Relaxed point defects in DyFCN2 (Cmcm)

Each is one defect in a periodic cell, named by the atoms that it adds and removes. Nearby atoms may have rearranged, and its site needn't be the most stable one. Unless it was free, the lattice is the bulk crystal's, which may come from another functional.

B in place of one C atom (BC15Dy16F16N32, charge -1), loosely relaxed in r2SCAN:
80
Lattice="6.9636 0 -7.4101 6.9636 0 7.4101 6.9636 -9.0558 0" pbc="T T T"
Dy 12.218 -6.972 -5.608
F 10.443 -5.527 -5.564
Dy 10.455 -2.432 -5.538
F 8.735 -0.996 -5.547
N 10.455 -7.904 -4.117
N 13.926 -7.884 -4.096
N 8.697 -3.368 -4.11
N 12.185 -3.372 -4.11
C 13.927 -9.045 -3.706
C 8.695 -4.526 -3.707
C 12.183 -4.527 -3.705
N 8.696 -5.683 -3.305
N 12.183 -5.682 -3.3
N 10.458 -1.155 -3.292
N 6.964 -1.149 -3.313
F 8.734 -8.062 -1.864
F 12.194 -8.063 -1.857
F 15.66 -8.061 -1.857
Dy 10.453 -6.621 -1.877
Dy 13.926 -6.6 -1.863
F 13.929 -3.6 -1.856
Dy 5.218 -2.097 -1.867
Dy 8.708 -2.094 -1.868
Dy 6.965 -6.67 -1.783
F 6.963 -3.514 -1.846
F 10.445 -3.523 -1.848
Dy 12.229 -2.086 -1.797
N 5.186 -5.657 -0.426
N 8.739 -5.656 -0.425
N 12.183 -5.701 -0.404
N 15.669 -5.699 -0.404
N 13.928 -1.267 -0.402
N 3.493 -1.16 -0.398
N 6.964 -1.155 -0.412
N 10.436 -1.16 -0.397
C 5.202 -4.508 -0.01
C 8.725 -4.506 -0.009
C 12.166 -4.548 0.009
C 15.689 -4.546 0.009
C 3.491 -0.002 -0.002
C 6.963 -0.001 0
C 10.436 -0.002 -0.002
B 13.927 -0.002 0
N 10.455 -7.899 0.393
N 13.926 -7.903 0.411
N 17.398 -7.898 0.393
N 6.963 -7.792 0.401
N 5.221 -3.355 0.404
N 8.708 -3.353 0.405
N 12.151 -3.399 0.426
N 15.705 -3.397 0.426
Dy 8.67 -6.97 1.801
F 10.447 -5.528 1.846
F 13.927 -5.542 1.845
Dy 13.924 -2.384 1.777
Dy 12.177 -6.962 1.869
Dy 15.676 -6.965 1.867
F 6.962 -5.457 1.854
Dy 6.961 -2.452 1.859
Dy 10.443 -2.433 1.872
F 5.23 -0.997 1.856
F 8.697 -1.002 1.856
F 12.156 -0.996 1.864
N 10.435 -7.905 3.293
N 13.926 -7.908 3.31
N 8.708 -3.371 3.298
N 12.195 -3.37 3.303
C 8.709 -4.526 3.703
C 12.196 -4.528 3.705
C 3.483 -0.002 3.705
C 6.963 -0.013 3.702
C 10.445 -0.002 3.705
N 8.706 -5.681 4.108
N 12.193 -5.685 4.107
N 6.964 -1.174 4.092
N 10.435 -1.156 4.117
F 12.157 -8.062 5.547
Dy 10.437 -6.621 5.534
F 10.446 -3.522 5.562
Dy 8.665 -2.086 5.61

B in place of one C atom (BC15Dy16F16N32, charge +1), loosely relaxed in r2SCAN:
80
Lattice="6.9636 0 -7.4101 6.9636 0 7.4101 6.9636 -9.0558 0" pbc="T T T"
Dy 12.179 -6.921 -5.563
F 10.415 -5.505 -5.571
F 8.672 -1.033 -5.564
Dy 10.432 -2.419 -5.549
N 13.916 -7.894 -4.152
N 10.433 -7.901 -4.115
N 8.69 -3.368 -4.101
N 12.166 -3.377 -4.121
C 13.917 -9.047 -3.725
C 8.689 -4.527 -3.705
C 12.165 -4.528 -3.705
C 10.436 -0.002 -3.706
N 8.688 -5.687 -3.311
N 12.165 -5.679 -3.29
N 10.435 -1.157 -3.297
N 6.954 -1.133 -3.296
F 12.186 -8.053 -1.867
F 15.646 -8.048 -1.867
Dy 6.95 -6.596 -1.869
Dy 10.43 -6.638 -1.861
Dy 13.913 -6.605 -1.851
F 13.919 -3.609 -1.886
Dy 5.207 -2.096 -1.856
Dy 8.701 -2.092 -1.853
F 8.669 -8.028 -1.846
F 6.954 -3.518 -1.843
F 10.416 -3.544 -1.84
Dy 12.186 -2.135 -1.847
N 13.918 -1.211 -0.538
N 5.223 -5.676 -0.419
N 8.682 -5.674 -0.418
N 12.167 -5.68 -0.423
N 15.665 -5.68 -0.425
N 3.471 -1.159 -0.402
N 6.953 -1.158 -0.403
N 10.439 -1.159 -0.403
C 5.215 -4.526 0.004
C 8.693 -4.524 0.005
C 12.178 -4.53 -0.006
C 15.656 -4.53 -0.007
C 3.47 -0.002 0
C 6.953 0 0
C 10.438 -0.001 -0.001
B 13.917 -0.001 0.001
N 10.433 -7.899 0.401
N 13.915 -7.898 0.402
N 17.401 -7.898 0.4
N 5.206 -3.376 0.422
N 8.703 -3.374 0.424
N 12.189 -3.38 0.417
N 15.647 -3.38 0.417
N 6.953 -7.846 0.539
Dy 8.689 -6.922 1.848
F 10.455 -5.507 1.838
F 13.918 -5.535 1.843
Dy 6.95 -2.45 1.85
F 12.2 -1.029 1.846
Dy 12.167 -6.959 1.856
Dy 15.667 -6.964 1.851
F 6.954 -5.445 1.883
Dy 13.916 -2.459 1.867
Dy 10.444 -2.421 1.859
F 5.223 -1.008 1.865
F 8.684 -1.013 1.865
N 10.436 -7.903 3.295
N 13.917 -7.924 3.292
N 8.706 -3.376 3.288
N 12.183 -3.367 3.308
C 8.706 -4.527 3.704
C 12.182 -4.526 3.704
C 6.954 -0.011 3.721
C 10.436 -0.001 3.704
N 8.704 -5.679 4.12
N 12.182 -5.686 4.098
N 6.955 -1.163 4.149
N 10.438 -1.156 4.112
Dy 10.444 -6.636 5.548
F 12.199 -8.031 5.562
F 10.456 -3.545 5.57
Dy 8.691 -2.132 5.561

B in place of one C atom (BC15Dy16F16N32, atomic moments summing to 0.7 μB), loosely relaxed in r2SCAN:
80
Lattice="6.9636 0 -7.4101 6.9636 0 7.4101 6.9636 -9.0558 0" pbc="T T T"
Dy 12.19 -6.928 -5.563
F 10.424 -5.517 -5.569
Dy 10.445 -2.439 -5.563
F 8.691 -1.035 -5.567
N 10.442 -7.904 -4.11
N 13.926 -7.893 -4.122
N 8.7 -3.373 -4.103
N 12.173 -3.376 -4.111
C 13.927 -9.05 -3.716
C 8.7 -4.531 -3.707
C 12.171 -4.531 -3.706
C 10.446 -0.008 -3.706
N 8.698 -5.69 -3.31
N 12.172 -5.687 -3.302
N 10.445 -1.166 -3.305
N 6.964 -1.147 -3.306
F 12.195 -8.046 -1.86
F 15.659 -8.05 -1.86
Dy 6.963 -6.613 -1.858
Dy 10.445 -6.63 -1.855
Dy 13.929 -6.605 -1.853
F 13.927 -3.618 -1.888
F 6.964 -3.521 -1.855
Dy 5.217 -2.088 -1.851
Dy 8.709 -2.088 -1.851
Dy 12.195 -2.135 -1.851
F 8.691 -8.031 -1.849
F 10.426 -3.544 -1.845
N 13.928 -1.214 -0.54
N 5.229 -5.681 -0.411
N 8.698 -5.68 -0.412
N 12.183 -5.69 -0.41
N 15.668 -5.69 -0.409
N 3.478 -1.163 -0.405
N 6.965 -1.162 -0.407
N 10.45 -1.166 -0.405
C 5.226 -4.526 -0.003
C 8.702 -4.525 -0.004
C 12.188 -4.536 -0.002
C 15.665 -4.536 -0.001
C 3.476 -0.006 -0.003
C 6.964 -0.006 -0.002
C 10.451 -0.008 -0.003
N 10.44 -7.904 0.399
N 13.927 -7.905 0.403
N 17.412 -7.906 0.398
N 5.223 -3.371 0.404
N 8.707 -3.37 0.403
N 12.193 -3.381 0.406
N 15.661 -3.381 0.407
N 6.963 -7.85 0.534
Dy 12.182 -6.975 1.843
Dy 15.672 -6.972 1.843
Dy 8.698 -6.926 1.848
F 10.466 -5.517 1.84
Dy 6.964 -2.463 1.846
F 12.201 -1.04 1.843
F 13.926 -5.543 1.851
F 6.962 -5.445 1.883
Dy 13.931 -2.458 1.853
Dy 10.445 -2.438 1.851
F 5.231 -1.021 1.855
F 8.696 -1.018 1.855
N 10.447 -7.907 3.302
N 13.927 -7.921 3.301
N 8.717 -3.375 3.297
N 12.193 -3.372 3.306
C 8.718 -4.53 3.702
C 12.191 -4.531 3.702
C 6.964 -0.018 3.711
C 10.444 -0.006 3.702
N 8.716 -5.685 4.106
N 12.191 -5.689 4.099
N 6.965 -1.176 4.117
N 10.447 -1.163 4.104
F 12.198 -8.027 5.561
Dy 10.44 -6.627 5.556
F 10.467 -3.546 5.564
Dy 8.7 -2.137 5.56
B 6.964 -0.004 7.407
